Relaxed point defects in Ra3GaN3 (Pnma)

Each is one defect in a periodic cell, named by the atoms that it adds and removes. Nearby atoms may have rearranged, and its site needn't be the most stable one. Unless it was free, the lattice is the bulk crystal's, which may come from another functional.

One N vacancy (Ga12N35Ra36, net moment 0.7 μB), relaxed in r2SCAN:
83
Lattice="0 0 10.1429 12.0958 0 10.1429 0 17.1847 20.2859" pbc="T T T"
N 1.528 1.432 4.593
Ra 2.375 1.432 7.204
N 1.85 4.252 7.507
Ga 2.581 4.284 9.255
N 4.464 4.317 9.584
Ra 4.887 1.432 10.095
N 7.576 1.432 10.709
N 1.409 4.272 10.75
Ga 9.467 1.432 11.033
Ra 0.711 7.153 11.528
Ra 0.694 1.432 11.553
Ra 3.592 4.302 12.304
N 4.129 1.432 12.532
N 4.197 7.181 12.601
N 10.155 1.432 12.789
Ra 6.834 1.432 13.654
Ga 3.444 1.432 14.32
Ga 3.483 7.174 14.35
N 7.455 4.246 14.61
N 1.61 7.182 14.716
Ra 10.935 1.432 15.234
Ra 1.13 4.297 15.172
Ra 1.105 10.024 15.201
N 10.517 4.312 15.72
N 4.655 7.159 15.851
Ga 8.645 4.29 16.094
Ra 5.355 4.507 16.592
Ra 5.347 10.024 16.613
Ra 2.459 7.164 17.387
Ra 2.459 12.885 17.387
N 1.898 10.024 17.647
N 7.942 4.325 17.851
Ra 8.48 1.432 18.136
Ra 8.555 7.172 18.13
Ra 11.369 4.299 18.899
Ga 2.604 10.024 19.404
N 10.625 1.432 19.675
N 10.695 7.17 19.7
N 4.477 10.024 19.778
Ra 7.138 4.302 20.287
Ra 4.943 7.172 20.281
Ra 7.163 10.024 20.305
Ra 4.943 12.877 20.281
N 7.634 7.16 20.817
N 1.416 10.024 20.885
N 1.409 15.777 20.893
Ga 9.509 7.163 21.182
Ra 0.711 12.895 21.671
Ra 3.592 15.747 22.447
Ra 3.557 10.024 22.459
N 4.197 12.868 22.744
N 10.219 7.162 22.937
Ra 9.621 4.312 23.197
Ra 9.644 10.024 23.202
Ra 6.788 7.198 23.946
Ra 6.788 12.851 23.946
Ga 3.483 12.874 24.493
N 7.473 10.024 24.746
N 1.61 12.867 24.858
Ra 1.13 15.752 25.315
Ra 11.011 7.158 25.381
Ra 11.011 12.891 25.381
N 10.52 10.024 25.883
N 4.655 12.89 25.993
Ga 8.645 10.024 26.242
Ga 8.645 15.759 26.237
Ra 5.355 15.542 26.735
N 1.85 15.797 27.793
N 7.936 10.024 27.998
N 7.942 15.724 27.994
Ra 8.555 12.877 28.273
Ra 11.369 15.75 29.042
Ra 11.397 10.024 29.053
Ga 2.581 15.765 29.541
N 10.695 12.879 29.842
N 4.464 15.732 29.87
Ra 7.138 15.746 30.429
N 7.634 12.889 30.96
Ga 9.509 12.886 31.325
N 10.219 12.887 33.08
Ra 9.621 15.737 33.34
N 7.455 15.803 34.896
N 10.517 15.736 36.006
